Relaxed structures: F-43m ZnTe(100) on P63mc AlN(10-10)

6 cells of ZnTe(100) on 7 of AlN(10-10), with [010] along [1-21-3]; the film is strained by +1.0% and −3.8% in the plane and +1.6% along its normal. The learned potential PET-MAD placed the film on the substrate, for up to three pairs of terminations. DFT then relaxed up to 6 Å on each side of the interface, with the rest of the substrate held and the rest of the film rigid, and the same atoms of each slab alone.

The strained slab of F-43m ZnTe(100) alone (36 Te and 36 Zn atoms), relaxed in r2SCAN+rVV10:
72
Lattice="3.1016 4.9718 0 -15.5079 9.9436 0 0 0 28.8" pbc="T T F"
Zn -1.852 3.865 6.538
Zn -7.022 7.181 6.534
Zn -12.19 10.494 6.537
Te -1.275 1.504 6.584
Te -6.444 4.819 6.585
Te -2.426 6.228 6.588
Te -11.614 8.133 6.585
Te -7.596 9.543 6.587
Te -12.766 12.856 6.588
Zn 0.733 2.207 8.207
Zn -4.435 5.522 8.207
Zn -0.298 6.348 8.21
Zn -9.605 8.836 8.206
Zn -5.468 9.663 8.21
Zn -10.637 12.976 8.21
Te -3.906 3.454 9.762
Te 0.202 4.272 9.763
Te -9.075 6.769 9.762
Te -4.967 7.587 9.762
Te -14.244 10.083 9.761
Te -10.137 10.9 9.762
Zn -1.852 3.863 11.317
Zn 2.283 4.692 11.317
Zn -7.021 7.178 11.317
Zn -2.886 8.007 11.317
Zn -12.191 10.492 11.317
Zn -8.055 11.321 11.317
Te -1.336 1.792 12.851
Te -6.505 5.106 12.851
Te -2.369 5.935 12.851
Te -11.674 8.421 12.851
Te -7.539 9.249 12.851
Te -12.708 12.564 12.851
Zn 0.733 2.206 14.409
Zn -4.437 5.521 14.409
Zn -0.301 6.349 14.409
Zn -9.606 8.835 14.409
Zn -5.471 9.664 14.409
Zn -10.64 12.978 14.409
Te -3.92 3.449 15.944
Te 0.215 4.278 15.944
Te -9.09 6.764 15.944
Te -4.954 7.592 15.944
Te -14.259 10.078 15.944
Te -10.123 10.907 15.944
Zn -1.852 3.863 17.502
Zn 2.283 4.692 17.502
Zn -7.021 7.178 17.502
Zn -2.886 8.007 17.502
Zn -12.191 10.492 17.502
Zn -8.055 11.321 17.502
Te -1.336 1.776 19.038
Te -6.505 5.09 19.038
Te -2.375 5.949 19.035
Te -11.674 8.405 19.038
Te -7.544 9.263 19.035
Te -12.714 12.578 19.035
Zn 0.732 2.202 20.608
Zn -4.437 5.516 20.608
Zn -0.306 6.347 20.612
Zn -9.606 8.831 20.608
Zn -5.476 9.662 20.612
Zn -10.645 12.976 20.612
Te -3.622 3.521 22.216
Te -0.094 4.198 22.21
Te -8.791 6.835 22.216
Te -5.263 7.513 22.21
Te -13.96 10.15 22.216
Te -10.433 10.827 22.21
Zn 2.276 4.688 22.266
Zn -2.893 8.002 22.266
Zn -8.062 11.317 22.266

The interface (98 Al, 98 N, 36 Te and 36 Zn atoms), relaxed in r2SCAN+rVV10:
268
Lattice="3.1016 4.9718 0 -15.5079 9.9436 0 0 0 51.84" pbc="T T F"
N -3.103 3.088 6.686
N -0.002 3.088 6.686
N -12.408 8.06 6.686
N -9.306 8.06 6.686
N -6.205 8.06 6.686
N -3.103 8.06 6.686
N -12.408 13.031 6.686
Al -6.206 4.838 6.882
Al -3.104 4.838 6.882
Al -0.003 4.838 6.882
Al -12.409 9.81 6.882
Al -9.308 9.81 6.882
Al -6.206 9.81 6.882
Al -12.409 14.782 6.882
Al -1.552 2.504 7.452
Al 1.55 2.504 7.452
N -7.756 5.576 7.515
N -4.655 5.576 7.515
N -1.553 5.576 7.515
N 1.548 5.576 7.515
Al -10.856 7.476 7.452
Al -7.755 7.476 7.452
Al -4.653 7.476 7.452
Al -1.552 7.476 7.452
N -13.96 10.548 7.515
N -10.858 10.548 7.515
N -7.756 10.548 7.515
Al -10.856 12.448 7.452
N -4.654 3.065 9.325
N -1.552 3.065 9.325
N 1.55 3.065 9.325
N -10.857 8.037 9.325
N -7.755 8.037 9.325
N -4.653 8.036 9.325
N -10.857 13.008 9.325
Al -4.654 4.949 9.361
Al -1.552 4.949 9.361
Al 1.55 4.949 9.361
Al -13.958 9.921 9.361
Al -10.857 9.921 9.361
Al -7.755 9.921 9.361
Al -4.654 9.921 9.361
N -0.002 0.586 10.211
Al -3.103 2.49 10.208
Al -0.001 2.49 10.208
N -6.205 5.558 10.211
N -3.103 5.558 10.211
N -0.002 5.558 10.211
Al -9.306 7.461 10.208
Al -6.204 7.461 10.208
Al -3.103 7.461 10.208
N -12.408 10.53 10.211
N -9.306 10.53 10.211
N -6.205 10.53 10.211
Al -12.407 12.433 10.208
Al -9.306 12.433 10.208
N -3.102 3.066 12.006
N 0 3.066 12.006
Al -6.203 4.963 12.006
Al -3.102 4.963 12.006
Al 0 4.963 12.006
N -12.406 8.038 12.006
N -9.305 8.038 12.006
N -6.203 8.038 12.006
N -3.102 8.038 12.006
Al -12.406 9.935 12.006
Al -9.305 9.935 12.006
Al -6.203 9.935 12.006
N -12.406 13.01 12.006
Al -12.406 14.907 12.006
Al -1.551 2.478 12.901
N -7.754 5.552 12.901
N -4.652 5.552 12.901
N -1.551 5.552 12.901
N 1.551 5.552 12.901
Al -10.855 7.449 12.901
Al -7.754 7.449 12.901
Al -4.652 7.449 12.901
Al -1.551 7.449 12.901
N -13.957 10.524 12.901
N -10.855 10.524 12.901
N -7.754 10.524 12.901
Al -13.957 12.421 12.901
Al -10.855 12.421 12.901
N -4.652 3.066 14.692
N -1.551 3.066 14.692
N 1.551 3.066 14.692
Al -4.652 4.963 14.692
Al -1.551 4.963 14.692
Al 1.551 4.963 14.692
N -10.855 8.038 14.692
N -7.754 8.038 14.692
N -4.652 8.038 14.692
Al -13.957 9.935 14.692
Al -10.855 9.935 14.692
Al -7.754 9.935 14.692
Al -4.652 9.935 14.692
N -10.855 13.01 14.692
N 0 0.58 15.587
Al -3.102 2.478 15.587
Al 0 2.478 15.587
N -6.203 5.552 15.587
N -3.102 5.552 15.587
N 0 5.552 15.587
Al -9.305 7.449 15.587
Al -6.203 7.449 15.587
Al -3.102 7.449 15.587
N -12.406 10.524 15.587
N -9.305 10.524 15.587
N -6.203 10.524 15.587
Al -12.406 12.421 15.587
Al -9.305 12.421 15.587
N -3.102 3.066 17.378
N 0 3.066 17.378
Al -6.203 4.963 17.378
Al -3.102 4.963 17.378
Al 0 4.963 17.378
N -12.406 8.038 17.378
N -9.305 8.038 17.378
N -6.203 8.038 17.378
N -3.102 8.038 17.378
Al -12.406 9.935 17.378
Al -9.305 9.935 17.378
Al -6.203 9.935 17.378
N -12.406 13.01 17.378
Al -12.406 14.907 17.378
Al -1.551 2.478 18.273
N -7.754 5.552 18.273
N -4.652 5.552 18.273
N -1.551 5.552 18.273
N 1.551 5.552 18.273
Al -10.855 7.449 18.273
Al -7.754 7.449 18.273
Al -4.652 7.449 18.273
Al -1.551 7.449 18.273
N -13.957 10.524 18.273
N -10.855 10.524 18.273
N -7.754 10.524 18.273
Al -13.957 12.421 18.273
Al -10.855 12.421 18.273
N -4.644 3.071 20.07
N -1.546 3.076 20.067
N 1.541 3.07 20.074
Al -4.658 4.977 20.072
Al -1.546 4.976 20.073
Al 1.55 4.974 20.075
N -10.847 8.037 20.076
N -7.757 8.039 20.066
N -4.663 8.04 20.07
Al -13.964 9.95 20.075
Al -10.848 9.939 20.072
Al -7.749 9.941 20.077
Al -4.658 9.945 20.081
N -10.855 13.016 20.069
Al -3.086 2.469 20.932
N -3.101 5.564 20.941
Al -6.221 7.435 20.946
Al -3.106 7.451 20.915
N -12.405 10.529 20.934
Al -12.41 12.416 20.924
Al -9.301 12.401 20.922
N -0.008 0.585 20.96
Al -0.011 2.471 20.956
N -6.204 5.546 20.959
N 0.002 5.555 20.962
Al -9.289 7.432 20.955
N -9.3 10.517 20.959
N -6.206 10.518 20.967
Al -0.022 0.037 22.828
N -3.086 3.11 22.752
N -0.007 3.105 22.799
Al -6.216 5.003 22.831
Al -3.118 5.008 22.775
Al 0.031 5.003 22.822
N -9.285 8.05 22.791
N -6.229 8.043 22.767
N -12.403 8.067 22.756
N -3.104 8.07 22.755
Al -9.295 9.947 22.825
Al -6.201 9.947 22.834
Al -12.404 9.961 22.77
N -12.413 13.051 22.757
Al -10.85 7.331 23.405
Al -4.666 7.345 23.402
Al -1.543 7.372 23.376
Al -13.952 12.314 23.429
Al -10.86 12.318 23.402
N -13.952 10.55 23.544
Al -1.559 2.415 23.566
N -7.761 5.534 23.616
N -4.646 5.584 23.596
N -1.552 5.606 23.555
N 1.548 5.606 23.631
Al -7.748 7.319 23.592
N -10.859 10.558 23.551
N -7.756 10.55 23.614
Te -2.05 4.46 25.951
Te -12.456 10.664 26.14
Te -7.6 8.465 26.195
Zn -5.867 7.736 27.941
Zn -3.434 3.735 27.988
Zn -8.891 7.17 27.987
Zn -0.68 4.333 28.061
Zn -13.969 10.489 28.111
Zn -11.015 11.022 28.148
Te -4.786 5.751 29.273
Te -5.749 9.952 29.425
Te 0.39 2.451 29.479
Te -0.654 6.573 29.471
Te -9.926 9.074 29.509
Te -10.965 13.251 29.517
Zn -1.693 2.043 31.032
Zn -6.778 5.386 31
Zn -2.78 6.235 30.981
Zn -7.845 9.564 31.014
Zn -13.049 12.867 31.036
Zn -11.999 8.686 31.052
Te -2.185 4.146 32.55
Te 1.95 4.975 32.55
Te -7.354 7.461 32.55
Te -3.219 8.29 32.55
Te -12.524 10.775 32.55
Te -8.388 11.604 32.55
Zn -4.252 3.732 34.108
Zn -0.117 4.561 34.108
Zn -9.422 7.047 34.108
Zn -5.286 7.875 34.108
Zn -14.591 10.361 34.108
Zn -10.455 11.19 34.108
Te 0.4 2.489 35.642
Te -4.77 5.804 35.642
Te -0.634 6.632 35.642
Te -9.939 9.118 35.642
Te -5.803 9.947 35.642
Te -10.973 13.261 35.642
Zn -1.668 2.075 37.2
Zn -6.837 5.389 37.2
Zn -2.701 6.218 37.2
Zn -12.006 8.704 37.2
Zn -7.871 9.533 37.2
Zn -13.04 12.847 37.2
Te -2.185 4.146 38.734
Te 1.95 4.975 38.734
Te -7.354 7.461 38.734
Te -3.219 8.29 38.734
Te -12.524 10.775 38.734
Te -8.388 11.604 38.734
Zn -4.227 3.724 40.285
Zn -0.141 4.569 40.283
Zn -9.397 7.038 40.285
Zn -5.31 7.883 40.283
Zn -14.566 10.353 40.285
Zn -10.48 11.198 40.283
Te 0.399 2.489 41.805
Te -4.77 5.803 41.805
Te -9.94 9.118 41.805
Te -0.636 6.63 41.861
Te -5.805 9.945 41.861
Te -10.974 13.259 41.861
Zn -1.529 1.505 43.271
Zn -6.698 4.82 43.271
Zn -2.836 6.765 43.269
Zn -11.867 8.134 43.271
Zn -8.005 10.08 43.269
Zn -13.175 13.394 43.269
Te 1.939 4.956 45.204
Te -3.23 8.271 45.204
Te -8.399 11.585 45.204

The strained slab of F-43m ZnTe(100) alone (36 Te and 36 Zn atoms), relaxed in r2SCAN+rVV10:
72
Lattice="3.1016 4.9718 0 -15.5079 9.9436 0 0 0 33.6" pbc="T T F"
Te -2.182 4.14 7.226
Te -7.352 7.455 7.226
Te -12.521 10.769 7.226
Zn -3.704 3.852 9.168
Zn -0.667 4.453 9.169
Zn -8.873 7.166 9.168
Zn -5.836 7.767 9.169
Zn -14.043 10.481 9.168
Zn -11.006 11.082 9.169
Te 0.399 2.494 10.573
Te -4.77 5.808 10.573
Te -0.637 6.637 10.63
Te -9.939 9.123 10.573
Te -5.806 9.952 10.63
Te -10.975 13.266 10.63
Zn -1.65 2.06 12.173
Zn -6.82 5.374 12.173
Zn -2.722 6.237 12.175
Zn -11.989 8.689 12.173
Zn -7.891 9.551 12.175
Zn -13.06 12.866 12.175
Te -2.187 4.148 13.702
Te 1.949 4.977 13.702
Te -7.356 7.463 13.702
Te -3.221 8.291 13.702
Te -12.525 10.777 13.702
Te -8.39 11.606 13.702
Zn -4.254 3.734 15.26
Zn -0.118 4.563 15.26
Zn -9.423 7.049 15.26
Zn -5.288 7.877 15.26
Zn -14.593 10.363 15.26
Zn -10.457 11.192 15.26
Te 0.398 2.491 16.794
Te -4.771 5.806 16.794
Te -0.636 6.634 16.794
Te -9.941 9.12 16.794
Te -5.805 9.949 16.794
Te -10.974 13.263 16.794
Zn -1.669 2.077 18.352
Zn -6.839 5.391 18.352
Zn -2.703 6.22 18.352
Zn -12.008 8.706 18.352
Zn -7.872 9.534 18.352
Zn -13.042 12.849 18.352
Te -2.187 4.148 19.887
Te 1.949 4.977 19.887
Te -7.356 7.463 19.887
Te -3.221 8.291 19.887
Te -12.525 10.777 19.887
Te -8.39 11.606 19.887
Zn -4.229 3.726 21.437
Zn -0.143 4.571 21.436
Zn -9.398 7.04 21.437
Zn -5.312 7.885 21.436
Zn -14.568 10.355 21.437
Zn -10.481 11.2 21.436
Te 0.397 2.491 22.957
Te -4.772 5.805 22.957
Te -0.637 6.632 23.013
Te -9.941 9.12 22.957
Te -5.807 9.947 23.013
Te -10.976 13.261 23.013
Zn -1.53 1.507 24.423
Zn -6.7 4.822 24.423
Zn -2.838 6.767 24.421
Zn -11.869 8.136 24.423
Zn -8.007 10.082 24.421
Zn -13.176 13.396 24.421
Te 1.938 4.958 26.356
Te -3.232 8.273 26.356
Te -8.401 11.587 26.356
